Relaxed structures from a DFT study of one He atom in amorphous HfAl2O5

They can include metastable forms, forms that only their symmetry keeps from distorting, and reference structures, such as a clean host or a free molecule. Many lattices were held, and may come from another functional. Learned potentials proposed many of the starting structures, and made any amorphous part.

A cell of the film with one added He (28 Al, 1 He, 14 Hf and 70 O atoms), relaxed in r2SCAN+rVV10:
113
Lattice="10.7023 0.4296 -0.0878 0.433 10.5513 0.0569 -0.091 0.0595 11.0292" pbc="T T T"
O 6.914 6.761 0.02
O 4.675 10.471 0.129
O 2.017 4.619 0.329
Al 9.411 4.618 0.316
Al 3.626 5.729 0.452
O 0.281 1.109 0.577
O 7.778 4.113 0.75
O 9.964 6.26 0.668
O 5.612 2.141 0.769
O 4.365 7.447 0.805
Al 4.046 1.257 1.246
O 9.801 9.524 1.166
O 2.635 2.284 1.319
Al 6.032 7.652 1.264
O 6.836 9.265 1.29
O 10.764 3.958 1.525
O 1.182 7.026 1.68
O 2.854 9.693 1.759
Al 7.161 2.996 2.043
Al 8.384 9.138 2.143
Al 10.534 2.221 2.176
O 3.662 5.069 2.169
Hf 0.989 8.991 2.264
O 8.782 2.181 2.417
Hf 1.986 3.883 2.414
O 8.401 7.394 2.429
Hf 10.346 6.629 2.694
O 4.143 0.71 2.893
O 5.911 6.901 2.875
O 6.625 4.512 2.981
Al 7.507 6.09 3.241
O 0.108 0.185 3.285
O 6.58 1.871 3.357
Al 4.933 4.928 3.352
Al 3.557 9.796 3.423
O 1.105 2.415 3.576
O 8.44 10.053 3.592
O 9.104 5.327 3.719
O 1.176 5.215 3.82
O 10.477 8.354 3.759
O 2.288 8.461 3.8
Al 8.183 1.324 3.945
Al 5.019 1.675 4.078
O 4.43 3.371 4.212
O 4.794 8.926 4.295
Al 1.033 0.994 4.592
Al 5.56 7.405 4.663
O 4.593 5.911 4.826
Al 9.561 9.463 4.93
O 8.59 2.811 5.042
O 7.249 6.599 4.974
O 2.946 10.666 4.958
O 8.919 0.538 5.424
Al 1.846 8.143 5.422
O 5.166 0.666 5.501
Al 1.265 4.99 5.547
Hf 8.591 4.672 5.581
Al 4.55 9.728 5.934
O 2.495 3.835 6.045
O 0.381 1.395 6.247
Hf 4.523 4.367 6.221
O 10.684 4.52 6.238
O 0.475 9.022 6.152
O 1.393 6.612 6.286
O 8.788 8.54 6.259
O 6.688 4.526 6.432
O 5.846 8.246 6.366
Al 9.025 1.815 6.603
Al 7.526 7.32 6.583
O 3.081 8.666 6.645
Al 1.517 2.68 6.979
O 9.058 6.238 7.045
Al 5.656 1.083 7.173
O 5.084 2.763 7.229
O 7.331 1.555 7.294
O 2.566 1.301 7.432
O 8.778 3.44 7.51
Hf 10.353 7.915 7.465
O 3.917 5.574 7.649
Hf 1.586 10.289 7.638
Al 6.915 3.275 7.713
O 5.045 10.219 7.714
He 8.541 10.066 8.107
Hf 2.835 7.063 8.22
O 6.914 7.162 8.227
Al 5.741 8.566 8.251
O 10.175 0.752 8.436
Hf 10.017 4.771 8.396
O 1.211 8.392 8.507
O 1.101 3.238 8.572
O 0.559 5.973 8.789
Al 3.576 0.963 8.894
O 4.252 8.152 9.099
O 5.37 1.332 9.22
O 6.48 3.739 9.335
O 9.506 8.208 9.434
O 2.67 10.41 9.428
O 6.873 9.149 9.567
O 8.47 5.582 9.702
Al 7.87 7.422 9.698
O 3.322 2.483 9.885
O 10.11 3.732 10.128
Al 5.025 3.059 10.166
O 2.517 6.863 10.294
Al 6.749 5.081 10.494
Hf 10.274 10.867 10.479
Hf 1.394 2.872 10.619
O 8.027 0.938 10.654
Hf 0.482 6.999 10.672
Hf 6.672 10.72 10.726
O 4.896 4.809 10.816
Hf 3.19 8.991 10.88
O 1.084 8.978 11.044

A cell of the film with one added He (28 Al, 1 He, 14 Hf and 70 O atoms), relaxed in r2SCAN+rVV10:
113
Lattice="10.7023 0.4296 -0.0878 0.433 10.5513 0.0569 -0.091 0.0595 11.0292" pbc="T T T"
O 6.907 6.778 0.006
O 4.663 10.475 0.08
O 1.992 4.618 0.34
Al 9.4 4.617 0.326
O 0.256 1.073 0.542
Al 3.621 5.73 0.454
O 9.968 6.247 0.692
O 5.608 2.133 0.763
O 7.765 4.117 0.752
O 4.358 7.452 0.807
Al 4.036 1.253 1.224
O 9.793 9.54 1.168
O 2.612 2.266 1.337
Al 6.028 7.663 1.255
O 6.836 9.278 1.271
O 10.769 3.92 1.504
O 1.185 7.021 1.694
O 2.853 9.698 1.747
Al 7.169 2.999 2.056
Al 8.377 9.152 2.148
Al 10.528 2.198 2.164
O 3.66 5.059 2.157
Hf 0.984 8.996 2.255
O 8.781 2.181 2.433
Hf 1.979 3.879 2.416
O 8.412 7.407 2.436
Hf 10.349 6.638 2.716
O 4.157 0.702 2.871
O 5.927 6.92 2.862
O 6.63 4.518 2.983
Al 7.511 6.101 3.245
O 0.12 0.186 3.272
Al 4.935 4.92 3.33
O 6.581 1.879 3.369
Al 3.559 9.8 3.415
O 1.089 2.426 3.584
O 8.432 10.053 3.61
O 9.105 5.323 3.717
O 1.181 5.209 3.837
O 10.481 8.359 3.779
O 2.289 8.47 3.794
Al 8.182 1.332 3.977
Al 5.014 1.672 4.072
O 4.421 3.372 4.202
O 4.793 8.931 4.293
Al 1.036 0.998 4.585
Al 5.568 7.414 4.655
O 4.607 5.913 4.782
O 2.524 0.13 4.883
O 7.256 6.623 4.971
Al 9.549 9.461 4.952
O 8.585 2.788 5.077
O 8.937 0.538 5.437
Al 1.835 8.139 5.41
O 5.163 0.68 5.509
Hf 8.616 4.639 5.58
Al 1.281 4.99 5.568
Al 4.556 9.738 5.931
O 2.522 3.866 6.118
O 0.418 1.384 6.245
Hf 4.567 4.391 6.194
O 10.698 4.511 6.248
O 0.473 9.012 6.152
O 1.406 6.615 6.296
O 8.772 8.575 6.317
O 6.717 4.52 6.427
O 5.846 8.259 6.364
Al 7.529 7.315 6.59
O 3.065 8.701 6.642
Al 9.041 1.721 6.721
Al 1.535 2.665 6.989
O 9.066 6.241 7.042
Al 5.638 1.088 7.195
O 5.104 2.785 7.229
O 2.59 1.292 7.447
O 7.326 1.505 7.35
O 8.78 3.413 7.53
O 4.061 5.758 7.502
Hf 10.352 7.924 7.483
Hf 1.594 10.287 7.614
Al 6.925 3.26 7.715
O 5.035 10.22 7.723
Hf 2.866 7.097 8.199
O 6.908 7.157 8.232
Al 5.753 8.576 8.239
O 10.071 0.723 8.327
Hf 10.008 4.758 8.399
O 1.221 8.4 8.505
O 1.053 3.161 8.585
O 0.546 5.962 8.798
Al 3.56 0.94 8.942
He 2.797 4.66 9.078
O 4.257 8.191 9.106
O 5.356 1.347 9.218
O 6.482 3.741 9.336
O 2.6 10.428 9.444
O 9.519 8.235 9.452
O 6.919 9.179 9.523
O 8.474 5.597 9.709
Al 7.876 7.437 9.691
O 3.309 2.462 9.93
O 10.084 3.73 10.135
Al 5.025 3.054 10.168
O 2.529 6.86 10.283
Hf 10.257 10.82 10.425
Al 6.746 5.091 10.486
O 8.039 0.941 10.642
Hf 1.354 2.842 10.645
Hf 0.494 6.961 10.684
Hf 6.683 10.73 10.704
O 4.886 4.815 10.8
Hf 3.174 8.985 10.876
O 1.072 8.949 11.046

A cell of the film with one added He (28 Al, 1 He, 14 Hf and 70 O atoms), relaxed in r2SCAN+rVV10:
113
Lattice="10.7023 0.4296 -0.0878 0.433 10.5513 0.0569 -0.091 0.0595 11.0292" pbc="T T T"
O 6.921 6.767 0.011
O 4.664 10.474 0.084
O 2.025 4.615 0.328
Al 9.415 4.624 0.305
Al 3.645 5.702 0.434
O 0.255 1.09 0.541
O 7.781 4.118 0.741
O 9.981 6.256 0.683
O 5.613 2.134 0.752
O 4.375 7.427 0.776
Al 4.047 1.254 1.225
O 9.781 9.555 1.167
O 2.611 2.251 1.32
Al 6.036 7.653 1.254
O 6.834 9.273 1.269
O 10.776 3.94 1.493
O 1.183 7.055 1.702
O 2.863 9.669 1.757
Al 7.176 3.001 2.042
O 3.72 4.96 2.132
Al 10.532 2.222 2.156
Al 8.371 9.152 2.15
Hf 0.963 9.032 2.259
O 8.787 2.195 2.425
Hf 1.988 3.872 2.404
O 8.412 7.405 2.421
Hf 10.352 6.646 2.711
O 4.166 0.698 2.871
O 5.936 6.933 2.871
O 6.646 4.515 2.986
He 3.432 7.042 2.965
Al 7.515 6.105 3.243
O 0.116 0.227 3.267
O 6.586 1.873 3.349
Al 4.948 4.853 3.365
Al 3.54 9.83 3.432
O 1.094 2.448 3.58
O 8.414 10.055 3.612
O 9.115 5.333 3.72
O 1.206 5.23 3.814
O 10.452 8.36 3.788
O 2.193 8.606 3.853
Al 8.189 1.339 3.962
Al 5.036 1.642 4.085
O 4.452 3.334 4.247
O 4.737 8.9 4.304
Al 1.041 1.023 4.588
Al 5.56 7.399 4.654
O 4.625 5.876 4.813
O 2.552 0.195 4.9
O 7.259 6.616 4.975
Al 9.52 9.46 4.96
O 8.568 2.799 5.073
O 8.959 0.551 5.413
Al 1.797 8.152 5.443
O 5.208 0.627 5.504
Al 1.278 4.99 5.546
Hf 8.605 4.652 5.58
Al 4.541 9.727 5.936
O 2.509 3.839 6.053
Hf 4.549 4.364 6.237
O 10.684 4.535 6.231
O 0.436 9.009 6.19
O 0.415 1.401 6.252
O 1.406 6.611 6.294
O 8.733 8.594 6.332
O 5.817 8.227 6.368
O 6.708 4.532 6.452
Al 7.513 7.309 6.598
Al 9.062 1.738 6.698
O 3.04 8.708 6.65
Al 1.553 2.672 6.988
O 9.06 6.258 7.048
Al 5.672 1.052 7.189
O 5.125 2.743 7.206
O 7.356 1.493 7.348
O 2.586 1.295 7.456
O 8.794 3.421 7.522
Hf 10.324 7.946 7.497
O 3.918 5.582 7.649
Hf 1.597 10.288 7.631
Al 6.942 3.245 7.709
O 5.032 10.209 7.722
Hf 2.815 7.057 8.22
O 6.89 7.143 8.239
Al 5.73 8.559 8.245
O 10.087 0.744 8.34
Hf 10.023 4.777 8.383
O 1.205 8.406 8.527
O 1.11 3.245 8.568
O 0.55 5.991 8.798
Al 3.574 0.941 8.931
O 4.232 8.161 9.092
O 5.368 1.335 9.211
O 6.503 3.725 9.327
O 2.618 10.427 9.447
O 9.5 8.249 9.454
O 6.9 9.17 9.522
O 8.486 5.6 9.701
Al 7.865 7.438 9.691
O 3.326 2.482 9.898
O 10.11 3.738 10.113
Al 5.037 3.055 10.151
O 2.513 6.855 10.296
Hf 10.256 10.847 10.429
Al 6.761 5.084 10.472
O 8.031 0.952 10.638
Hf 1.386 2.865 10.617
Hf 0.485 6.998 10.687
Hf 6.682 10.724 10.707
O 4.91 4.809 10.775
Hf 3.178 8.978 10.879
O 1.069 8.976 11.047

A cell of the film with one added He (28 Al, 1 He, 14 Hf and 70 O atoms), relaxed in r2SCAN+rVV10:
113
Lattice="10.7023 0.4296 -0.0878 0.433 10.5513 0.0569 -0.091 0.0595 11.0292" pbc="T T T"
O 6.914 6.78 0.022
O 4.673 10.469 0.105
O 2.034 4.615 0.332
Al 9.408 4.628 0.312
O 0.262 1.093 0.54
Al 3.626 5.734 0.454
O 9.963 6.265 0.679
O 5.604 2.134 0.763
O 7.774 4.125 0.753
O 4.362 7.452 0.805
O 9.82 9.465 1.085
Al 4.046 1.244 1.243
O 2.628 2.265 1.323
Al 6.028 7.662 1.272
O 6.842 9.277 1.28
O 10.785 3.953 1.5
O 1.188 7.029 1.681
O 2.859 9.699 1.751
Al 7.185 3.014 2.065
Al 8.412 9.15 2.094
Al 10.551 2.223 2.153
O 3.676 5.063 2.171
Hf 0.992 9 2.247
O 8.809 2.233 2.431
Hf 1.998 3.884 2.408
O 8.411 7.419 2.454
Hf 10.353 6.63 2.705
O 4.169 0.691 2.889
O 5.915 6.923 2.886
O 6.636 4.522 2.999
O 0.134 0.199 3.265
Al 7.508 6.114 3.263
O 6.608 1.865 3.368
Al 4.937 4.906 3.361
Al 3.553 9.796 3.421
O 8.62 10.12 3.487
O 1.108 2.433 3.572
O 9.104 5.34 3.736
O 1.185 5.213 3.82
O 10.511 8.333 3.786
O 2.278 8.476 3.789
Al 8.233 1.349 3.954
Al 5.04 1.661 4.081
O 4.443 3.354 4.216
O 4.745 8.901 4.321
Al 1.047 1.011 4.579
Al 5.533 7.39 4.683
He 6.984 9.374 4.748
O 4.583 5.889 4.827
O 2.521 0.129 4.895
Al 9.584 9.471 4.926
O 7.23 6.609 4.99
O 8.618 2.789 5.078
Al 1.817 8.131 5.401
O 8.873 0.522 5.453
O 5.161 0.655 5.512
Al 1.269 4.987 5.549
Hf 8.597 4.641 5.59
Al 4.512 9.732 5.943
O 2.499 3.832 6.047
O 0.463 9.024 6.141
O 0.398 1.382 6.233
Hf 4.527 4.358 6.233
O 10.69 4.515 6.247
O 1.392 6.61 6.29
O 8.768 8.559 6.275
O 6.696 4.508 6.44
O 5.793 8.213 6.396
Al 7.518 7.309 6.6
O 3.036 8.688 6.646
Al 9.043 1.724 6.716
Al 1.511 2.679 6.974
O 9.056 6.241 7.048
Al 5.654 1.062 7.19
O 5.1 2.749 7.223
O 2.568 1.305 7.428
O 7.333 1.502 7.368
O 8.78 3.419 7.534
Hf 10.333 7.933 7.471
O 3.906 5.577 7.648
Hf 1.595 10.286 7.606
Al 6.924 3.25 7.725
O 5.018 10.216 7.724
Hf 2.81 7.057 8.22
O 6.9 7.149 8.242
Al 5.725 8.56 8.249
O 10.08 0.742 8.324
Hf 10.014 4.774 8.394
O 1.195 8.411 8.507
O 1.093 3.23 8.572
O 0.549 5.987 8.797
Al 3.561 0.967 8.903
O 4.231 8.157 9.097
O 5.355 1.339 9.222
O 6.479 3.741 9.34
O 9.496 8.242 9.424
O 2.626 10.434 9.427
O 6.892 9.175 9.528
O 8.474 5.598 9.71
Al 7.866 7.439 9.696
O 3.315 2.493 9.887
O 10.104 3.739 10.125
Al 5.019 3.066 10.173
O 2.506 6.865 10.295
Hf 10.272 10.844 10.419
Al 6.747 5.093 10.492
Hf 1.387 2.873 10.622
O 8.045 0.929 10.667
Hf 0.469 7.015 10.681
Hf 6.677 10.733 10.707
O 4.897 4.821 10.814
Hf 3.19 8.992 10.867
O 1.1 8.985 11.034

A cell of the film with one added He (28 Al, 1 He, 14 Hf and 70 O atoms), relaxed in r2SCAN+rVV10:
113
Lattice="10.7023 0.4296 -0.0878 0.433 10.5513 0.0569 -0.091 0.0595 11.0292" pbc="T T T"
O 6.912 6.763 0.017
O 2.033 4.628 0.317
Al 9.422 4.633 0.299
Al 3.636 5.731 0.431
O 0.254 1.098 0.522
O 5.546 2.065 0.667
O 9.971 6.264 0.686
O 7.794 4.128 0.782
O 4.358 7.453 0.783
Al 4.014 1.22 1.181
Al 6.024 7.669 1.244
O 9.781 9.614 1.162
O 2.612 2.266 1.305
O 6.83 9.274 1.251
O 10.797 3.95 1.485
He 7.384 0.765 1.565
O 1.183 7.045 1.679
O 2.872 9.713 1.719
Al 8.375 9.176 2.144
Al 10.588 2.224 2.151
Al 7.31 3.135 2.204
O 3.685 5.082 2.152
Hf 0.988 9.024 2.233
Hf 2.012 3.894 2.395
O 8.429 7.44 2.432
O 8.862 2.257 2.516
Hf 10.365 6.651 2.707
O 4.186 0.708 2.843
O 5.924 6.944 2.866
O 6.656 4.583 3.052
O 0.168 0.211 3.255
Al 7.527 6.168 3.265
O 6.618 1.945 3.381
Al 4.938 4.955 3.353
Al 3.573 9.81 3.395
O 1.136 2.447 3.563
O 8.441 10.084 3.614
O 9.11 5.355 3.722
O 1.196 5.224 3.811
O 10.492 8.379 3.769
O 2.297 8.489 3.771
Al 8.209 1.361 4.019
Al 5.034 1.69 4.053
O 4.437 3.391 4.193
O 4.802 8.947 4.285
Al 1.073 1.027 4.572
Al 5.566 7.434 4.664
O 4.6 5.937 4.82
O 2.551 0.144 4.872
O 7.26 6.657 4.979
Al 9.557 9.479 4.95
O 8.557 2.813 5.112
O 8.994 0.564 5.437
Al 1.828 8.131 5.38
O 5.175 0.688 5.492
Al 1.269 4.983 5.542
Hf 8.6 4.669 5.587
Al 4.547 9.755 5.917
O 2.51 3.843 6.049
O 0.471 9.003 6.137
O 0.472 1.416 6.227
Hf 4.55 4.393 6.217
O 10.659 4.561 6.223
O 1.412 6.61 6.276
O 8.754 8.608 6.315
O 5.827 8.246 6.366
O 6.704 4.565 6.455
Al 7.517 7.336 6.602
O 3.051 8.693 6.617
Al 9.052 1.721 6.759
Al 1.605 2.653 6.996
O 9.051 6.274 7.057
Al 5.636 1.084 7.194
O 5.118 2.786 7.197
O 7.328 1.51 7.332
O 2.629 1.276 7.451
O 8.781 3.429 7.542
Hf 10.334 7.949 7.473
O 3.92 5.584 7.649
Hf 1.619 10.286 7.575
Al 6.926 3.264 7.709
O 5.027 10.204 7.705
Hf 2.801 7.055 8.19
O 6.883 7.149 8.236
Al 5.721 8.567 8.239
O 10.083 0.759 8.261
Hf 10.023 4.781 8.371
O 1.2 8.422 8.501
O 1.103 3.238 8.55
O 0.564 5.993 8.777
Al 3.566 0.903 8.973
O 4.211 8.171 9.071
O 5.361 1.339 9.164
O 6.491 3.73 9.339
O 9.5 8.24 9.441
O 2.548 10.437 9.433
O 6.873 9.165 9.53
O 8.48 5.596 9.713
Al 7.853 7.442 9.691
O 3.305 2.484 9.87
Al 5.013 3.054 10.145
O 10.116 3.751 10.107
O 2.512 6.859 10.275
O 8.061 0.936 10.422
Hf 10.294 10.848 10.37
Al 6.752 5.077 10.493
Hf 1.389 2.877 10.607
Hf 0.479 6.98 10.671
Hf 6.695 10.762 10.676
O 4.901 4.809 10.803
Hf 3.16 8.966 10.839
O 1.062 8.953 11.039
O 4.537 10.532 11.005

A cell of the film with one added He (28 Al, 1 He, 14 Hf and 70 O atoms), relaxed in r2SCAN+rVV10:
113
Lattice="10.7023 0.4296 -0.0878 0.433 10.5513 0.0569 -0.091 0.0595 11.0292" pbc="T T T"
O 6.905 6.773 0.023
O 1.193 8.907 0.046
O 4.671 10.47 0.174
O 2.007 4.617 0.34
Al 9.405 4.638 0.344
Al 3.613 5.724 0.475
O 0.243 1.102 0.563
O 7.769 4.103 0.736
O 9.947 6.276 0.698
O 5.599 2.158 0.781
O 4.351 7.44 0.829
O 9.844 9.394 1.204
Al 4.042 1.271 1.271
O 2.619 2.281 1.323
Al 6.017 7.629 1.287
O 6.815 9.234 1.302
O 10.746 3.96 1.552
O 1.205 6.99 1.716
O 2.856 9.682 1.786
Al 7.15 2.991 2.039
Al 8.372 9.126 2.141
Al 10.527 2.21 2.176
O 3.649 5.056 2.19
Hf 1.008 8.958 2.305
O 8.779 2.191 2.429
Hf 1.965 3.882 2.429
O 8.385 7.388 2.463
Hf 10.334 6.632 2.723
O 4.13 0.724 2.917
O 5.891 6.879 2.897
O 6.621 4.506 2.985
O 0.106 0.17 3.286
Al 7.496 6.083 3.262
O 6.571 1.862 3.353
Al 4.93 4.931 3.366
Al 3.56 9.8 3.443
O 1.098 2.401 3.587
O 8.441 10.044 3.59
O 9.095 5.321 3.731
O 1.165 5.208 3.844
O 10.484 8.334 3.82
O 2.3 8.45 3.837
Al 8.175 1.323 3.937
Al 5.021 1.678 4.099
O 4.439 3.374 4.238
O 4.799 8.931 4.31
Al 1.018 0.981 4.604
Al 5.553 7.406 4.685
O 4.588 5.91 4.849
O 8.555 2.817 5.048
O 7.251 6.619 4.993
Al 9.544 9.463 4.953
O 2.941 10.667 4.972
O 8.923 0.551 5.406
O 5.182 0.656 5.513
Al 1.836 8.145 5.455
Hf 8.584 4.679 5.594
Al 1.266 5.002 5.57
Al 4.54 9.735 5.949
O 2.49 3.837 6.063
Hf 4.52 4.366 6.235
O 10.681 4.526 6.247
O 0.468 9.03 6.186
O 0.357 1.39 6.264
O 1.398 6.617 6.32
O 8.76 8.603 6.332
O 6.678 4.534 6.434
O 5.835 8.251 6.386
Al 9.014 1.822 6.59
Al 7.526 7.338 6.605
O 3.077 8.677 6.67
Al 1.501 2.678 6.977
O 9.065 6.268 7.046
Al 5.68 1.064 7.186
O 5.102 2.744 7.217
O 7.356 1.529 7.339
O 2.55 1.3 7.429
O 8.768 3.463 7.496
Hf 10.343 7.949 7.506
Al 6.905 3.277 7.707
O 3.916 5.57 7.67
O 5.038 10.23 7.73
Hf 1.569 10.291 7.676
Hf 2.846 7.069 8.241
O 6.906 7.158 8.244
Al 5.744 8.573 8.258
Hf 10.018 4.791 8.398
O 10.138 0.69 8.484
O 1.225 8.394 8.537
O 1.077 3.215 8.571
O 0.542 5.986 8.817
Al 3.577 0.982 8.879
O 4.265 8.161 9.125
O 5.373 1.341 9.242
O 6.443 3.772 9.316
O 2.682 10.426 9.449
He 8.44 2.434 9.529
O 9.51 8.245 9.468
O 6.913 9.176 9.534
O 8.464 5.598 9.709
Al 7.87 7.437 9.707
O 3.318 2.501 9.873
Al 5.016 3.072 10.179
O 10.148 3.812 10.152
O 2.52 6.859 10.307
Al 6.739 5.095 10.49
Hf 10.257 10.785 10.524
Hf 1.393 2.866 10.622
Hf 0.487 6.988 10.711
Hf 6.64 10.694 10.747
O 4.89 4.819 10.837
O 8.018 0.774 10.916
Hf 3.196 8.995 10.899

A cell of the film with one added He (28 Al, 1 He, 14 Hf and 70 O atoms), relaxed in r2SCAN+rVV10:
113
Lattice="10.7325 -0.2375 -0.228 -0.2311 10.6139 0.0199 -0.227 0.023 10.953" pbc="T T T"
O 9.333 3.958 -0.139
O 9.447 0.055 -0.008
Hf 3.79 6.577 0.066
Al 9.05 7.234 0.063
Hf 8.85 2.055 0.388
O 10.492 8.465 0.381
O 5.603 9.822 0.436
Al 5.49 3.401 0.519
O 4.46 4.792 0.477
Al 6.219 8.206 0.74
Hf 0.428 5.35 0.76
O 1.962 6.531 0.763
Al 4.643 0.282 1.117
O 0.285 2.493 1.149
O 7.162 3.335 1.194
O 7.907 8.207 1.201
O 2.811 10.04 1.209
O 4.722 2.032 1.358
O 9.525 6.049 1.438
Al 8.086 4.904 1.495
O 4.958 7.336 1.596
Hf 9.479 9.7 1.717
O 8.565 0.993 2.132
O 0.741 0.118 2.369
Al 1.064 1.828 2.567
O 1.09 4.652 2.646
O 7.009 5.946 2.558
O 8.978 3.763 2.74
O 4.878 0.153 2.983
Al 7.94 2.328 3.144
O 2.692 1.585 3.196
Al 5.306 6.592 3.249
Hf 2.378 10.075 3.174
Al 4.494 2.108 3.253
Al 7.873 7.36 3.32
O 4.195 3.962 3.426
O 9.192 8.57 3.372
Al 10.542 3.86 3.589
Al 2.664 4.9 3.552
O 3.467 6.466 3.622
O 6.298 2.505 3.733
O 6.263 8.193 3.673
O 1.318 8.526 3.738
O 0.128 2.37 3.919
Al 5.25 9.548 4.169
O 3.631 9.017 4.509
O 8.438 1.563 4.724
O 8.68 6.62 4.76
Al 2.586 7.559 4.826
Al 10.131 1.143 4.929
Al 5.418 4.017 4.851
O 5.687 5.824 4.908
O 1.081 6.503 4.947
O 1.897 4.108 4.971
Hf -0.256 8.169 5.115
He 8.025 9.687 5.107
O 0.09 10.497 5.119
O 4.528 2.192 5.206
O 10.016 4.203 5.243
O 5.854 10.276 5.684
O 7.019 3.772 5.822
Hf 6.676 1.68 5.869
Al 0.739 5.267 6.142
Hf 8.469 5.193 6.178
Hf 2.9 3.007 6.316
O 3.428 6.949 6.396
O 1.465 8.673 6.437
O 4.426 4.344 6.493
Al 5.042 6.191 6.6
O 9.619 8.777 6.57
O -0.155 1.759 6.828
O 10.384 6.206 6.792
O 2.406 1.242 7.082
O 6.158 7.6 7.143
Al 5.708 9.27 7.141
Hf 0.547 10.431 7.159
O 8.111 1.105 7.389
O 1.493 4.327 7.392
O 5.653 2.149 7.568
Al 9.423 2.262 7.701
O 8.939 3.913 7.907
O 4.171 9.155 7.913
O 8.148 6.195 7.982
Hf 2.593 7.964 8.032
Al 5.085 3.784 8.228
O 5.647 5.464 8.222
Hf 9.799 7.59 8.203
O 3.331 3.109 8.556
O 1.981 10.048 8.615
O 6.246 10.121 8.635
O 10.233 9.802 8.725
Al 2.918 1.139 8.83
Al 2.24 4.516 8.935
Al 6.666 6.843 8.892
O 2.985 6.086 9.059
Hf 8.292 10.419 9.128
Al 5.91 1.433 9.157
O 0.903 7.917 9.188
O 9.878 1.826 9.335
Al 8.655 4.976 9.367
O 8.166 8.283 9.414
O 4.396 0.63 9.704
Al 4.699 9.426 9.658
O 5.615 3.123 9.793
O 9.927 6.17 9.882
O 7.374 1.321 10.043
O 5.509 7.724 10.012
O 1.756 1.169 10.208
O 1.159 4.094 10.248
O 3.125 8.555 10.18
Al 0.615 2.425 10.449
O 7.458 5.939 10.449
Hf 1.221 9.523 10.48

A cell of the film with one added He (28 Al, 1 He, 14 Hf and 70 O atoms), relaxed in r2SCAN+rVV10:
113
Lattice="10.7325 -0.2375 -0.228 -0.2311 10.6139 0.0199 -0.227 0.023 10.953" pbc="T T T"
O 9.349 3.965 -0.154
O 9.454 0.054 -0.009
Hf 3.792 6.569 0.059
Al 9.048 7.237 0.056
Hf 8.864 2.066 0.369
O 10.498 8.465 0.391
O 5.598 9.811 0.441
Al 5.503 3.396 0.519
O 4.459 4.78 0.469
Al 6.22 8.193 0.734
Hf 0.428 5.349 0.753
O 1.965 6.529 0.756
Al 4.639 0.268 1.127
O 0.297 2.508 1.137
O 7.178 3.351 1.197
O 7.907 8.214 1.199
O 2.801 10.037 1.214
O 4.744 2.019 1.36
O 9.529 6.056 1.43
Al 8.094 4.916 1.529
O 4.962 7.317 1.588
Hf 9.486 9.697 1.713
O 8.623 1.047 2.117
O 0.736 0.133 2.371
Al 1.062 1.844 2.562
O 1.097 4.652 2.636
O 7.01 5.955 2.569
O 8.986 3.799 2.77
O 4.852 0.136 2.994
Al 7.963 2.35 3.145
O 2.691 1.597 3.189
Al 5.293 6.571 3.25
Hf 2.36 10.084 3.182
Al 4.5 2.098 3.25
O 4.207 3.958 3.418
Al 7.84 7.378 3.356
O 9.116 8.642 3.42
Al 2.672 4.89 3.538
He 7.149 10.318 3.508
Al 10.562 3.877 3.605
O 3.456 6.464 3.618
O 6.311 2.483 3.729
O 6.209 8.153 3.698
O 1.29 8.53 3.729
O 0.135 2.383 3.921
Al 5.224 9.53 4.187
O 3.598 9.023 4.532
O 8.453 1.559 4.723
O 8.684 6.621 4.758
Al 2.562 7.552 4.816
Al 10.143 1.144 4.925
Al 5.42 3.997 4.855
O 5.68 5.801 4.91
O 1.054 6.511 4.939
O 1.894 4.118 4.961
Hf -0.283 8.195 5.117
O 0.116 10.506 5.117
O 4.531 2.188 5.2
O 10.02 4.203 5.26
O 5.9 10.247 5.68
O 7.025 3.758 5.819
Hf 6.694 1.665 5.87
Al 0.736 5.284 6.148
Hf 8.465 5.191 6.178
Hf 2.893 3.008 6.307
O 3.411 6.94 6.389
O 1.434 8.667 6.449
O 4.422 4.331 6.493
Al 5.028 6.178 6.597
O 9.571 8.81 6.56
O -0.148 1.766 6.825
O 10.379 6.22 6.793
O 2.41 1.242 7.078
O 6.147 7.581 7.142
Al 5.723 9.256 7.141
Hf 0.551 10.44 7.161
O 8.117 1.113 7.39
O 1.5 4.334 7.385
O 5.657 2.136 7.563
Al 9.43 2.269 7.697
O 8.942 3.919 7.905
O 4.177 9.15 7.904
O 8.148 6.202 7.976
Hf 2.591 7.965 8.028
Al 5.088 3.768 8.225
O 5.645 5.448 8.218
Hf 9.797 7.604 8.193
O 3.332 3.104 8.552
O 1.988 10.049 8.61
O 6.254 10.114 8.633
O 10.243 9.801 8.724
Al 2.927 1.138 8.826
Al 2.249 4.517 8.928
Al 6.659 6.829 8.886
O 2.991 6.089 9.049
Hf 8.299 10.419 9.125
Al 5.916 1.423 9.154
O 0.903 7.919 9.187
O 9.887 1.826 9.329
Al 8.66 4.987 9.363
O 8.175 8.291 9.414
O 4.401 0.622 9.698
Al 4.699 9.421 9.654
O 5.622 3.111 9.791
O 9.928 6.183 9.875
O 7.378 1.311 10.044
O 5.509 7.72 10.004
O 1.764 1.17 10.203
O 1.165 4.099 10.236
O 3.127 8.553 10.177
Al 0.627 2.429 10.44
O 7.457 5.947 10.437
Hf 1.226 9.521 10.477
